Relaxed structures from a DFT study of the Σ35 (513)[11-2] symmetric tilt grain boundary in CsCl-type IrAl

They can include metastable forms and reference structures, such as a clean host or a free molecule. Learned potentials proposed many of the starting structures, and made any amorphous part.

One form of the boundary (94 Al and 94 Ir atoms), relaxed in r2SCAN:
188
Lattice="14.6656 0 0 -1.2221 7.2302 0 0 0 24.7329" pbc="T T T"
Al 4.123 3.167 0.027
Al 11.445 3.163 0.009
Ir 5.343 0.894 0.25
Ir 12.657 0.889 0.282
Al 5.347 5.844 0.501
Al 12.663 5.843 0.537
Ir 6.577 3.564 0.765
Ir 13.89 3.568 0.793
Al 7.789 1.318 1.036
Al 0.441 1.309 1.065
Ir 0.442 6.269 1.248
Ir 7.781 6.261 1.197
Al 1.675 3.98 1.536
Al 9.007 3.976 1.525
Ir 2.922 1.697 1.778
Ir 10.241 1.708 1.769
Al 2.919 6.666 2.052
Al 10.245 6.675 2.073
Ir 4.139 4.394 2.271
Ir 11.46 4.401 2.288
Al 5.356 2.093 2.565
Al 12.674 2.106 2.604
Ir 5.365 7.047 2.73
Ir 12.674 7.044 2.791
Al -0.765 4.786 3.116
Al 6.577 4.764 3.069
Ir 0.467 2.523 3.274
Al 9.044 0.197 3.44
Ir 7.85 2.508 3.36
Al 1.719 0.22 3.525
Ir 1.707 5.19 3.72
Ir 9.035 5.202 3.721
Al 2.957 2.949 4.074
Al 10.274 2.974 4.071
Ir 4.151 0.6 4.325
Ir 11.392 0.694 4.399
Ir 5.306 3.331 4.775
Ir 12.625 3.365 4.827
Al 3.997 5.527 4.806
Al 6.509 0.943 4.935
Al 11.317 5.583 4.865
Al 13.934 0.984 4.995
Ir 6.619 6.05 5.217
Ir -0.64 6.032 5.311
Ir 1.787 1.477 5.63
Al 1.043 4.023 5.762
Al 9.08 0.924 5.901
Al 8.46 4.341 5.908
Ir 7.047 2.433 6.734
Al 4.296 1.931 6.913
Al 11.67 1.912 6.925
Ir 14.235 2.398 6.919
Al 5.631 4.579 6.919
Al 1.733 6.647 6.9
Al 13.002 4.581 6.992
Ir 4.365 6.931 6.956
Ir 11.796 6.924 7.028
Ir 3.121 4.225 7.46
Ir 10.524 4.24 7.549
Al 9.398 6.542 7.785
Ir 1.974 1.557 8.22
Ir 9.413 1.572 8.178
Al 8.158 3.832 8.439
Al 0.813 3.882 8.439
Ir 6.917 6.124 8.499
Ir -0.4 6.133 8.565
Al 6.894 1.107 8.789
Al 14.228 1.089 8.928
Ir 5.67 3.42 9.101
Ir 12.987 3.43 9.206
Al 4.389 5.698 9.214
Al 11.796 5.699 9.3
Ir 4.462 0.749 9.543
Ir 11.803 0.745 9.616
Al 3.233 3.024 9.776
Al 10.585 3.039 9.836
Ir 2.013 5.299 10.112
Ir 9.341 5.305 10.115
Al 2.041 0.317 10.347
Al 9.336 0.33 10.336
Ir 0.787 2.602 10.687
Ir 8.108 2.614 10.656
Al -0.436 4.891 10.848
Al 6.87 4.896 10.8
Ir 5.682 7.138 11.076
Ir 13.02 7.131 11.149
Al 5.643 2.179 11.313
Al 13.005 2.2 11.396
Ir 4.438 4.481 11.601
Ir 11.758 4.49 11.653
Al 3.23 6.764 11.812
Al 10.559 6.762 11.863
Ir 3.226 1.793 12.125
Ir 10.551 1.791 12.128
Al 1.998 4.067 12.376
Al 9.32 4.064 12.393
Ir 0.787 6.341 12.648
Ir 8.1 6.336 12.616
Al 0.78 1.388 12.904
Al 8.097 1.386 12.868
Ir 6.866 3.666 13.132
Ir -0.447 3.662 13.16
Al 5.655 5.913 13.402
Al 13.002 5.921 13.431
Ir 5.663 0.969 13.564
Ir 13.002 0.961 13.615
Al 4.437 3.254 13.892
Al 11.768 3.25 13.903
Ir 3.202 5.522 14.135
Ir 10.521 5.534 14.145
Al 3.198 0.555 14.439
Al 10.524 0.565 14.418
Ir 9.304 2.836 14.638
Ir 1.984 2.829 14.655
Al 8.087 5.137 14.931
Al 0.769 5.124 14.971
Ir 8.078 0.183 15.097
Ir 0.769 0.186 15.158
Al 6.867 2.467 15.436
Al 14.208 2.444 15.483
Ir 12.976 4.707 15.64
Ir 5.594 4.722 15.726
Al 4.399 7.034 15.806
Al 11.725 7.011 15.891
Ir 4.408 2.028 16.088
Ir 11.737 2.04 16.086
Al 3.169 4.256 16.437
Al 10.486 4.281 16.441
Ir 9.293 6.63 16.691
Ir 2.051 6.536 16.766
Ir 8.138 3.899 17.142
Al 2.126 1.647 17.231
Al 9.447 1.703 17.172
Ir 0.819 3.866 17.193
Al 6.934 6.287 17.302
Al -0.491 6.246 17.362
Ir 6.825 1.18 17.583
Ir 14.084 1.198 17.678
Ir 11.657 5.753 17.997
Al 12.401 3.208 18.128
Al 4.983 2.889 18.274
Al 4.363 6.306 18.267
Ir 6.397 4.798 19.1
Ir 9.078 0.299 19.323
Al 11.711 0.584 19.267
Al 7.813 2.651 19.285
Ir -0.791 4.832 19.285
Al 1.773 5.318 19.291
Al 9.147 5.299 19.279
Ir 1.648 0.306 19.395
Al 0.442 2.649 19.358
Ir 10.322 3.005 19.827
Ir 2.919 2.991 19.916
Al 4.046 0.688 20.152
Ir 4.031 5.658 20.544
Ir 11.469 5.673 20.587
Al 12.63 3.348 20.805
Al 5.286 3.398 20.806
Ir 6.526 1.106 20.866
Ir 13.843 1.097 20.932
Al 6.55 6.123 21.155
Al -0.785 6.141 21.294
Ir 7.774 3.81 21.468
Al 9.054 1.532 21.581
Ir 0.456 3.8 21.573
Al 1.648 1.532 21.666
Ir 8.981 6.481 21.91
Ir 1.64 6.485 21.983
Al 10.21 4.206 22.142
Al 2.858 4.191 22.202
Ir 4.103 1.925 22.482
Ir 11.43 1.931 22.478
Al 4.108 6.9 22.702
Al 11.403 6.913 22.714
Ir 5.336 4.616 23.023
Ir 12.657 4.628 23.054
Al 6.574 2.334 23.166
Al 13.879 2.339 23.215
Ir 7.762 0.092 23.443
Ir 0.424 0.099 23.516
Al 7.8 5.051 23.679
Al 0.438 5.03 23.763
Ir 1.685 2.74 24.02
Ir 9.005 2.749 23.967
Al 2.885 0.468 24.23
Al 10.214 0.466 24.179
Ir 2.893 5.439 24.495
Ir 10.218 5.438 24.492

One form of the boundary (48 Al and 48 Ir atoms), relaxed in r2SCAN:
96
Lattice="7.3328 0 0 -1.2221 7.2302 0 0 0 25.3635" pbc="T T T"
Al 2.85 1.701 0.117
Ir 2.862 6.646 0.343
Al 4.089 4.386 0.645
Ir 5.299 2.106 0.869
Al 5.289 7.033 1.121
Ir -0.801 4.768 1.369
Al 0.413 2.519 1.65
Ir 1.621 0.226 1.788
Al 1.656 5.164 2.082
Ir 2.88 2.942 2.383
Al 4.093 0.658 2.642
Ir 4.105 5.594 2.912
Al 5.279 3.314 3.236
Ir 6.55 1.011 3.37
Al -0.776 6.036 3.73
Ir 0.481 3.761 3.892
Al 1.644 1.443 4.037
Ir 1.649 6.395 4.192
Ir 3.967 1.737 4.929
Al 2.851 4.167 5.142
Al 6.556 2.278 5.488
Ir 5.468 4.59 5.462
Al 4.407 6.925 5.536
Ir 2.075 6.481 6.616
Al 2.156 1.582 6.758
Ir 0.807 3.841 6.906
Al -0.428 6.125 7.015
Ir 7.024 1.118 7.546
Al 5.674 3.444 7.728
Ir 4.507 5.734 8.002
Al 4.547 0.821 8.106
Ir 3.288 3.025 8.515
Al 2.066 5.252 8.729
Ir 2.096 0.32 9.046
Al 0.848 2.627 9.202
Ir -0.374 4.883 9.491
Al 5.731 7.137 9.744
Ir 5.715 2.214 10.012
Al 4.499 4.502 10.23
Ir 3.288 6.76 10.529
Al 3.268 1.809 10.729
Ir 2.04 4.084 11.042
Al 0.829 6.344 11.268
Ir 0.82 1.405 11.522
Al -0.402 3.67 11.764
Ir 5.726 5.932 12.022
Al 5.714 0.998 12.258
Ir 4.475 3.268 12.518
Al 3.26 5.529 12.799
Ir 3.249 0.585 13.025
Al 2.022 2.845 13.327
Ir 0.812 5.124 13.551
Al 0.822 0.197 13.803
Ir 6.911 2.462 14.051
Al 5.697 4.712 14.332
Ir 4.489 7.004 14.47
Al 4.454 2.066 14.764
Ir 3.231 4.288 15.065
Al 2.017 6.572 15.324
Ir 2.006 1.636 15.594
Al 0.832 3.916 15.918
Ir -0.44 6.219 16.052
Al 6.886 1.194 16.412
Ir 5.629 3.469 16.573
Al 4.467 5.787 16.719
Ir 4.462 0.835 16.874
Ir 2.144 5.493 17.611
Al 3.26 3.063 17.824
Ir 0.643 2.64 18.144
Al 1.703 0.305 18.218
Al -0.446 4.952 18.17
Ir 4.036 0.75 19.298
Al 3.955 5.649 19.439
Ir 5.303 3.39 19.588
Al 6.538 1.106 19.697
Ir -0.913 6.112 20.228
Al 0.437 3.786 20.41
Ir 1.603 1.496 20.684
Al 1.564 6.409 20.787
Ir 2.823 4.205 21.197
Al 4.044 1.978 21.411
Ir 4.015 6.91 21.728
Al 5.263 4.603 21.883
Ir 6.484 2.347 22.172
Al 0.379 0.094 22.426
Ir 0.395 5.016 22.693
Al 1.612 2.729 22.911
Ir 2.822 0.47 23.211
Al 2.842 5.421 23.411
Ir 4.07 3.147 23.724
Al 5.282 0.886 23.949
Ir 5.29 5.825 24.204
Al 6.513 3.56 24.446
Ir 0.385 1.298 24.703
Al 0.397 6.233 24.94
Ir 1.636 3.962 25.2

One form of the boundary (48 Al and 48 Ir atoms), relaxed in r2SCAN:
96
Lattice="7.3328 0 0 -1.2221 7.2302 0 0 0 25.2319" pbc="T T T"
Al 5.388 3.983 0.078
Ir 6.626 1.718 0.353
Al -0.709 6.683 0.608
Ir 0.494 4.409 0.876
Al 1.74 2.137 1.122
Ir 1.727 7.071 1.36
Al 2.926 4.811 1.667
Ir 4.179 2.544 1.822
Al 5.394 0.264 2.114
Ir 5.404 5.215 2.328
Al 6.639 2.948 2.693
Ir 0.562 0.674 2.875
Al 0.498 5.603 3.292
Ir 1.726 3.336 3.387
Al 2.965 1.016 3.647
Ir 2.951 6.034 3.914
Al 4.214 3.822 4.118
Ir 5.415 1.488 4.272
Al 5.402 6.474 4.463
Ir 6.544 4.103 4.977
Al 0.517 1.881 5.551
Ir 3.126 2.322 5.685
Al 1.794 4.509 5.7
Ir 0.581 6.819 5.679
Ir 5.625 1.561 6.936
Al 5.693 6.483 6.897
Al 4.614 3.908 6.971
Ir 3.205 6.043 7.354
Al 3.189 1.027 7.692
Ir 1.972 3.423 7.984
Al 0.715 5.641 8.058
Ir 0.768 0.759 8.435
Al -0.452 3.056 8.502
Ir 5.622 5.252 8.992
Al 5.615 0.325 9.156
Ir 4.447 2.592 9.459
Al 3.171 4.867 9.633
Ir 1.948 7.132 9.949
Al 1.98 2.202 10.185
Ir 0.72 4.471 10.45
Al -0.496 6.748 10.682
Ir 6.866 1.779 10.948
Al 5.618 4.033 11.225
Ir 4.378 6.332 11.466
Al 4.403 1.377 11.695
Ir 3.175 3.641 11.956
Al 1.943 5.915 12.209
Ir 1.955 0.963 12.469
Al 0.722 3.247 12.694
Ir -0.515 5.513 12.969
Al 6.819 0.548 13.224
Ir 5.617 2.821 13.492
Al 4.371 5.093 13.738
Ir 4.384 0.159 13.976
Al 3.184 2.42 14.283
Ir 1.932 4.687 14.438
Al 0.717 6.967 14.73
Ir 0.707 2.015 14.944
Al -0.528 4.282 15.309
Ir 5.548 6.556 15.491
Al 5.613 1.627 15.908
Ir 4.385 3.895 16.003
Al 3.145 6.215 16.263
Ir 3.159 1.196 16.53
Al 1.897 3.408 16.734
Ir 0.696 5.743 16.888
Al 0.708 0.756 17.078
Ir -0.433 3.127 17.593
Al 5.594 5.349 18.167
Ir 5.53 0.411 18.295
Al 4.316 2.721 18.316
Ir 2.984 4.908 18.301
Al 0.417 0.747 19.513
Al 1.497 3.322 19.587
Ir 0.485 5.669 19.552
Ir 2.905 1.187 19.97
Al 2.922 6.204 20.308
Ir 4.139 3.807 20.6
Al 5.396 1.589 20.674
Al 6.562 4.174 21.118
Ir 5.343 6.472 21.051
Ir 0.488 1.978 21.608
Al 0.496 6.905 21.772
Ir 1.663 4.639 22.075
Al 2.94 2.364 22.249
Ir 4.162 0.098 22.565
Al 4.131 5.029 22.801
Ir 5.391 2.759 23.066
Al 6.607 0.482 23.298
Ir -0.756 5.451 23.564
Al 0.493 3.197 23.841
Ir 1.733 0.898 24.082
Al 1.707 5.853 24.311
Ir 2.936 3.589 24.572
Al 4.168 1.315 24.825
Ir 4.156 6.267 25.085

One form of the boundary (94 Al and 94 Ir atoms), relaxed in r2SCAN:
188
Lattice="7.3328 0 0 -2.4443 14.4605 0 0 0 24.722" pbc="T T T"
Ir 4.75 4.515 0.256
Ir 3.562 11.721 0.257
Al 5.974 2.215 0.473
Al 4.771 9.464 0.503
Ir 4.773 14.412 0.732
Ir 5.988 7.191 0.774
Al -0.134 4.953 1.043
Al -1.333 12.142 0.991
Ir 1.092 2.642 1.215
Ir -0.12 9.883 1.217
Al 2.334 0.373 1.512
Al 1.093 7.599 1.513
Ir 1.132 12.55 1.748
Ir 2.317 5.323 1.755
Al 3.546 3.064 2.033
Al 2.354 10.288 2.041
Ir 4.773 0.789 2.26
Ir 3.559 8.014 2.253
Al 3.56 12.927 2.536
Al 4.753 5.732 2.564
Ir 5.978 3.444 2.724
Ir 4.81 10.654 2.757
Al -0.119 1.158 3.026
Al -1.333 8.412 3.107
Ir -1.309 13.366 3.205
Al 1.094 3.818 3.433
Ir -0.084 6.125 3.362
Al -0.048 11.064 3.507
Ir 2.35 1.622 3.745
Ir 1.136 8.802 3.704
Al 2.364 6.597 4.045
Al 1.151 13.797 4.076
Ir 2.386 11.464 4.313
Ir 3.423 4.318 4.364
Al 4.71 1.997 4.675
Ir 3.559 14.16 4.731
Ir 4.705 6.984 4.787
Al 3.45 9.192 4.787
Al 5.857 4.579 4.917
Al 4.824 11.835 4.971
Ir -0.116 2.441 5.211
Ir -1.216 9.67 5.317
Al 1.231 0.251 5.456
Ir -0.053 12.316 5.609
Al 0.466 7.776 5.802
Al 1.12 4.554 5.875
Ir 3.55 0.493 6.415
Ir -0.943 6.008 6.761
Al 6.119 0.923 6.931
Al 3.723 5.55 6.947
Al 5.012 8.205 6.94
Al 2.402 12.755 6.87
Ir 5.016 3.281 6.952
Al 1.135 10.272 6.998
Ir 3.756 10.535 6.967
Ir 4.99 13.198 6.951
Ir 2.513 7.874 7.485
Al 2.641 2.796 7.685
Ir 1.438 5.169 8.147
Al 1.567 0.308 8.215
Ir 0.114 12.407 8.197
Al 0.195 7.464 8.409
Ir 0.167 2.482 8.472
Ir -1.056 9.723 8.535
Al 6.276 4.693 8.804
Al 5.019 11.894 8.929
Ir 5.037 7.009 9.114
Al 4.989 2.048 9.24
Al 3.77 9.317 9.228
Ir 3.789 14.296 9.155
Ir 3.827 4.34 9.537
Ir 2.582 11.593 9.544
Al 1.383 13.905 9.71
Al 2.611 6.652 9.776
Ir 2.575 1.682 10.096
Ir 1.369 8.911 10.09
Al 1.363 3.928 10.304
Al 0.164 11.161 10.323
Ir 0.136 6.21 10.637
Ir -1.061 13.465 10.629
Al 0.128 1.276 10.782
Al -1.083 8.493 10.804
Ir 6.25 3.523 11.073
Ir 5.037 10.735 11.127
Al 5.015 5.794 11.335
Al 3.79 13.036 11.313
Ir 4.991 0.869 11.604
Ir 3.8 8.09 11.599
Al 3.789 3.144 11.818
Al 2.578 10.374 11.802
Ir 2.574 5.402 12.09
Ir 1.367 12.635 12.101
Al 1.353 7.678 12.343
Al 2.561 0.453 12.358
Ir 1.326 2.739 12.618
Ir 0.138 9.945 12.617
Al -1.085 12.245 12.834
Al 0.117 4.996 12.864
Ir 0.115 0.048 13.093
Ir -1.1 7.269 13.135
Al 6.221 2.318 13.352
Al 5.023 9.507 13.404
Ir 5.009 4.577 13.578
Ir 3.796 11.819 13.576
Al 3.795 6.861 13.874
Al 2.554 14.087 13.873
Ir 3.756 1.91 14.109
Ir 2.572 9.137 14.116
Al 2.534 4.173 14.402
Al 1.342 11.397 14.394
Ir 1.33 6.446 14.614
Ir 0.115 13.672 14.621
Al 1.329 1.533 14.897
Al 0.136 8.729 14.925
Ir 0.079 3.807 15.118
Ir -1.09 11.016 15.085
Al 5.007 13.303 15.387
Al 6.222 6.049 15.468
Ir 6.197 1.094 15.566
Ir 4.973 8.335 15.723
Al 3.795 10.643 15.794
Al 4.937 3.397 15.868
Ir 3.752 5.658 16.065
Ir 2.539 12.839 16.106
Al 3.737 0.663 16.437
Al 2.525 7.864 16.406
Ir 2.503 2.996 16.674
Ir 1.466 10.143 16.725
Al 0.178 12.464 17.036
Ir 1.329 0.301 17.092
Al 1.438 5.269 17.148
Ir 0.183 7.477 17.148
Al 0.064 2.626 17.332
Al -0.968 9.882 17.278
Ir 5.004 12.019 17.572
Ir 6.104 4.791 17.678
Al 3.658 14.209 17.817
Ir 4.942 2.144 17.97
Al 4.423 6.684 18.163
Al 3.769 9.906 18.236
Ir 1.339 13.968 18.776
Ir 5.832 8.453 19.122
Al 2.486 1.705 19.231
Ir -0.101 1.263 19.312
Ir 1.132 3.926 19.328
Al -0.123 6.256 19.301
Al 1.166 8.91 19.308
Ir -0.128 11.179 19.313
Al -1.231 13.538 19.292
Al 3.753 4.188 19.359
Ir 2.375 6.586 19.846
Al 2.248 11.664 20.046
Ir 3.451 9.291 20.508
Ir 4.774 2.053 20.558
Al 3.321 14.152 20.576
Al 4.693 6.997 20.77
Ir 4.721 11.979 20.833
Ir 5.944 4.737 20.896
Al -1.387 9.767 21.165
Al -0.13 2.567 21.29
Ir 1.1 0.164 21.516
Ir -0.148 7.451 21.475
Al 1.119 5.143 21.589
Al -0.101 12.413 21.601
Ir 2.307 2.867 21.905
Ir 1.062 10.12 21.898
Al 3.506 0.555 22.071
Al 2.277 7.808 22.137
Ir 3.52 5.549 22.451
Ir 2.314 12.778 22.457
Al 4.724 3.299 22.684
Al 3.526 10.532 22.665
Ir 5.949 0.996 22.99
Ir 4.753 8.251 22.998
Al 4.76 13.184 23.143
Al 5.972 5.967 23.165
Ir -1.362 10.938 23.434
Ir -0.149 3.726 23.488
Al 1.098 1.425 23.674
Al -0.127 8.667 23.696
Ir 1.088 6.37 23.96
Ir -0.103 13.591 23.965
Al 2.311 4.087 24.163
Al 1.099 11.317 24.179
Ir 3.522 1.826 24.462
Ir 2.314 9.058 24.451
Al 3.536 6.782 24.704
Al 2.328 14.008 24.719

One form of the boundary (96 Al and 96 Ir atoms), relaxed in r2SCAN:
192
Lattice="8.5549 -7.2302 0 6.1107 7.2302 0 0 0 25.331" pbc="T T T"
Ir 4.434 -0.47 0.074
Ir 11.751 -0.477 0.102
Al 5.657 -2.724 0.404
Al 4.415 4.492 0.36
Ir 6.85 -5.002 0.59
Ir 5.632 2.207 0.586
Al 14.199 -0.099 0.818
Al 6.867 -0.096 0.864
Ir 6.907 4.83 1.026
Ir 8.128 -2.319 1.161
Al 9.319 -4.574 1.418
Al 8.11 2.603 1.384
Ir 1.999 0.351 1.527
Ir 9.363 0.315 1.62
Al 3.249 -1.977 1.859
Al 10.558 -1.868 2.117
Ir 10.546 3.007 2.117
Ir 3.197 3.051 2.084
Al 11.736 0.737 2.524
Al 4.465 0.811 2.478
Ir 5.671 -1.497 2.648
Ir 12.987 -1.493 2.586
Al 6.826 -3.795 2.89
Al 5.582 3.414 2.896
Ir 8.056 -6.077 2.959
Ir 6.957 1.104 3.057
Al 6.877 5.952 3.203
Al 8.146 -1.072 3.656
Ir 8.104 3.798 3.67
Ir 9.299 -3.35 3.759
Ir 3.158 -0.704 3.931
Al 9.417 1.553 3.854
Al 2.166 1.687 3.912
Al 7.85 -4.99 5.134
Ir 6.716 -2.657 5.142
Al 5.478 -0.39 5.133
Al 12.689 -0.422 5.064
Ir 0.66 0.077 5.121
Al 6.592 2.272 5.124
Ir 5.529 4.606 5.139
Al 11.483 -3.106 5.434
Al 4.076 -2.935 5.367
Ir 11.36 1.818 5.524
Ir 4.105 1.784 5.699
Ir 10.268 -0.899 6.103
Ir 2.938 -0.816 6.474
Al 9.062 1.418 6.507
Al 1.781 1.56 6.611
Ir 9.073 -3.44 6.701
Ir 7.892 3.736 6.697
Al 7.842 -1.161 6.789
Al 6.632 5.928 7.076
Ir 6.626 1.016 7.235
Ir 7.79 -6.183 7.293
Al 6.56 -3.912 7.366
Al 5.369 3.319 7.382
Ir 5.423 -1.632 7.672
Ir 12.728 -1.643 7.661
Al 11.461 0.616 7.801
Al 4.184 0.661 7.977
Ir 10.283 2.919 8.187
Ir 2.964 2.962 8.243
Al 10.295 -2.007 8.389
Al 2.977 -2.081 8.52
Ir 9.038 0.226 8.736
Ir 1.704 0.239 8.84
Al 9.036 -4.699 8.946
Al 7.826 2.51 8.94
Ir 7.845 -2.442 9.198
Ir 6.605 4.749 9.275
Al 6.588 -0.2 9.462
Al 13.907 -0.195 9.485
Ir 6.578 -5.125 9.711
Ir 5.38 2.105 9.749
Al 5.388 -2.845 9.929
Al 4.158 4.388 9.976
Ir 11.474 -0.58 10.206
Ir 4.165 -0.585 10.264
Al 10.258 1.699 10.449
Al 2.935 1.709 10.503
Ir 10.267 -3.254 10.73
Ir 9.039 3.954 10.758
Al 1.708 -0.992 11.036
Al 9.034 -0.997 10.988
Ir 9.017 -5.92 11.247
Ir 7.802 1.289 11.249
Al 7.802 -3.645 11.446
Al 6.588 3.542 11.555
Ir 6.593 -1.397 11.744
Ir 5.366 5.821 11.748
Al 5.359 0.884 12.028
Al 12.677 0.88 11.979
Ir 5.345 -4.073 12.216
Ir 4.148 3.134 12.262
Al 11.474 -1.821 12.515
Al 4.141 -1.807 12.551
Ir 10.232 0.47 12.739
Ir 2.915 0.477 12.768
Al 10.25 -4.492 13.025
Al 9.009 2.724 13.069
Ir 9.034 -2.207 13.251
Ir 7.816 5.002 13.255
Al 0.466 0.099 13.483
Al 7.798 0.096 13.529
Ir 7.758 -4.83 13.691
Ir 6.537 2.319 13.826
Al 6.556 -2.603 14.049
Al 5.347 4.574 14.083
Ir 12.666 -0.351 14.192
Ir 5.303 -0.315 14.285
Al 11.417 1.977 14.525
Ir 11.468 -3.051 14.75
Ir 4.119 -3.007 14.782
Al 4.108 1.868 14.782
Al 10.2 -0.811 15.144
Al 2.929 -0.737 15.189
Ir 1.679 1.493 15.252
Ir 8.994 1.497 15.314
Al 9.084 -3.414 15.562
Al 7.84 3.795 15.555
Ir 6.61 6.077 15.624
Ir 7.709 -1.104 15.722
Al 7.788 -5.952 15.868
Ir 6.562 -3.798 16.336
Al 6.519 1.072 16.321
Ir 5.366 3.35 16.425
Al 5.249 -1.553 16.52
Al 12.5 -1.687 16.578
Ir 11.508 0.704 16.597
Al 1.977 0.422 17.729
Ir 9.136 -4.606 17.805
Al 8.074 -2.272 17.789
Ir 14.006 -0.077 17.787
Al 9.188 0.39 17.798
Ir 7.95 2.657 17.808
Al 6.815 4.99 17.8
Al 10.59 2.935 18.032
Al 3.183 3.106 18.099
Ir 3.306 -1.818 18.189
Ir 10.56 -1.784 18.364
Ir 4.397 0.899 18.769
Ir 11.727 0.816 19.139
Al 5.604 -1.418 19.173
Al 12.884 -1.56 19.276
Ir 6.773 -3.736 19.362
Ir 5.593 3.44 19.367
Al 6.823 1.161 19.455
Al 8.033 -5.928 19.742
Ir 8.04 -1.016 19.901
Al 9.296 -3.319 20.048
Al 8.105 3.912 20.032
Ir 6.875 6.183 19.958
Ir 1.937 1.643 20.327
Ir 9.243 1.632 20.337
Al 3.205 -0.616 20.467
Al 10.482 -0.661 20.643
Ir 11.702 -2.962 20.909
Ir 4.383 -2.919 20.852
Al 4.371 2.007 21.054
Al 11.689 2.081 21.186
Ir 5.628 -0.226 21.402
Ir 12.962 -0.239 21.505
Al 6.84 -2.51 21.606
Al 5.63 4.699 21.612
Ir 8.06 -4.749 21.941
Ir 6.821 2.442 21.863
Al 8.078 0.2 22.128
Al 0.759 0.195 22.15
Ir 9.286 -2.105 22.414
Ir 8.087 5.125 22.376
Al 10.507 -4.388 22.642
Al 9.278 2.845 22.594
Ir 3.191 0.58 22.872
Ir 10.5 0.585 22.93
Al 4.407 -1.699 23.115
Al 11.731 -1.709 23.168
Ir 5.626 -3.954 23.424
Ir 4.398 3.254 23.396
Al 5.631 0.997 23.653
Al 12.958 0.992 23.702
Ir 6.863 -1.289 23.915
Ir 5.649 5.92 23.912
Al 6.864 3.645 24.112
Al 8.077 -3.542 24.221
Ir 9.3 -5.821 24.413
Ir 8.072 1.397 24.41
Al 1.988 -0.88 24.645
Al 9.306 -0.884 24.694
Ir 10.518 -3.134 24.927
Ir 9.32 4.073 24.882
Al 3.192 1.821 25.181
Al 10.525 1.807 25.217

The cleaved cell (48 Al and 48 Ir atoms), relaxed in r2SCAN:
96
Lattice="7.3328 0 0 -1.2221 7.2302 0 0 0 38.3631" pbc="T T F"
Ir 1.983 6.501 7.091
Al 2.048 1.539 7.159
Ir 0.858 3.846 7.508
Al -0.452 6.111 7.521
Ir 7.018 1.186 7.957
Al 5.749 3.469 7.966
Ir 4.543 5.716 8.394
Al 4.582 0.797 8.482
Ir 3.36 2.999 8.844
Al 2.114 5.253 9.15
Ir 2.096 0.333 9.461
Al 0.868 2.619 9.633
Ir -0.367 4.908 9.933
Al 5.723 7.167 10.102
Ir 5.733 2.237 10.413
Al 4.515 4.513 10.586
Ir 3.276 6.781 10.942
Al 3.297 1.833 11.101
Ir 2.066 4.087 11.437
Al 0.833 6.351 11.668
Ir 0.842 1.41 11.919
Al -0.389 3.68 12.161
Ir 5.726 5.95 12.414
Al 5.728 1.014 12.641
Ir 4.485 3.285 12.913
Al 3.274 5.544 13.192
Ir 3.256 0.602 13.429
Al 2.035 2.855 13.72
Ir 0.825 5.135 13.946
Al 0.83 0.204 14.194
Ir -0.409 2.474 14.44
Al 5.707 4.727 14.718
Ir 4.498 7.02 14.863
Al 4.466 2.081 15.152
Ir 3.241 4.302 15.459
Al 2.03 6.588 15.714
Ir 2.014 1.649 15.991
Al 0.841 3.927 16.31
Ir -0.429 6.229 16.444
Al 6.894 1.203 16.799
Ir 5.641 3.479 16.963
Al 4.479 5.802 17.109
Ir 4.471 0.851 17.266
Ir 2.153 5.504 17.997
Al 3.266 3.071 18.211
Ir 0.644 2.646 18.534
Al 1.709 0.318 18.602
Al -0.436 4.962 18.56
Ir 4.039 0.75 19.685
Al 3.962 5.648 19.825
Ir 5.315 3.387 19.972
Al 6.544 1.105 20.088
Ir -0.909 6.112 20.62
Al 0.441 3.787 20.804
Ir 1.607 1.498 21.072
Al 1.567 6.41 21.175
Ir 2.828 4.206 21.579
Al 4.049 1.978 21.796
Ir 4.015 6.91 22.11
Al 5.267 4.603 22.272
Ir 6.49 2.347 22.565
Al 0.384 0.096 22.816
Ir 0.398 5.021 23.083
Al 1.617 2.735 23.305
Ir 2.821 0.47 23.595
Al 2.842 5.42 23.799
Ir 4.075 3.143 24.103
Al 5.281 0.877 24.331
Ir 5.293 5.832 24.581
Al 6.521 3.568 24.838
Ir 0.391 1.299 25.1
Al 0.405 6.242 25.351
Ir 1.634 3.965 25.591
Al 2.847 1.685 25.863
Ir 2.855 6.645 26.089
Al 4.082 4.371 26.359
Ir 5.308 2.093 26.605
Al 5.313 7.051 26.874
Ir -0.796 4.783 27.108
Al 0.421 2.521 27.422
Ir 1.63 0.234 27.596
Al 1.65 5.187 27.897
Ir 2.865 2.919 28.1
Al 4.103 0.626 28.377
Ir 4.123 5.603 28.561
Al 5.301 3.304 28.873
Ir 6.619 1.011 29.151
Al -0.751 6.015 29.601
Ir 0.466 3.704 29.668
Al 1.686 1.433 30.023
Ir 1.694 6.393 30.044
Al 2.81 4.069 30.539
Ir 4.113 1.782 30.551
Al 4.036 6.784 30.924
Ir 5.176 4.542 30.984
Al 6.384 2.406 31.272
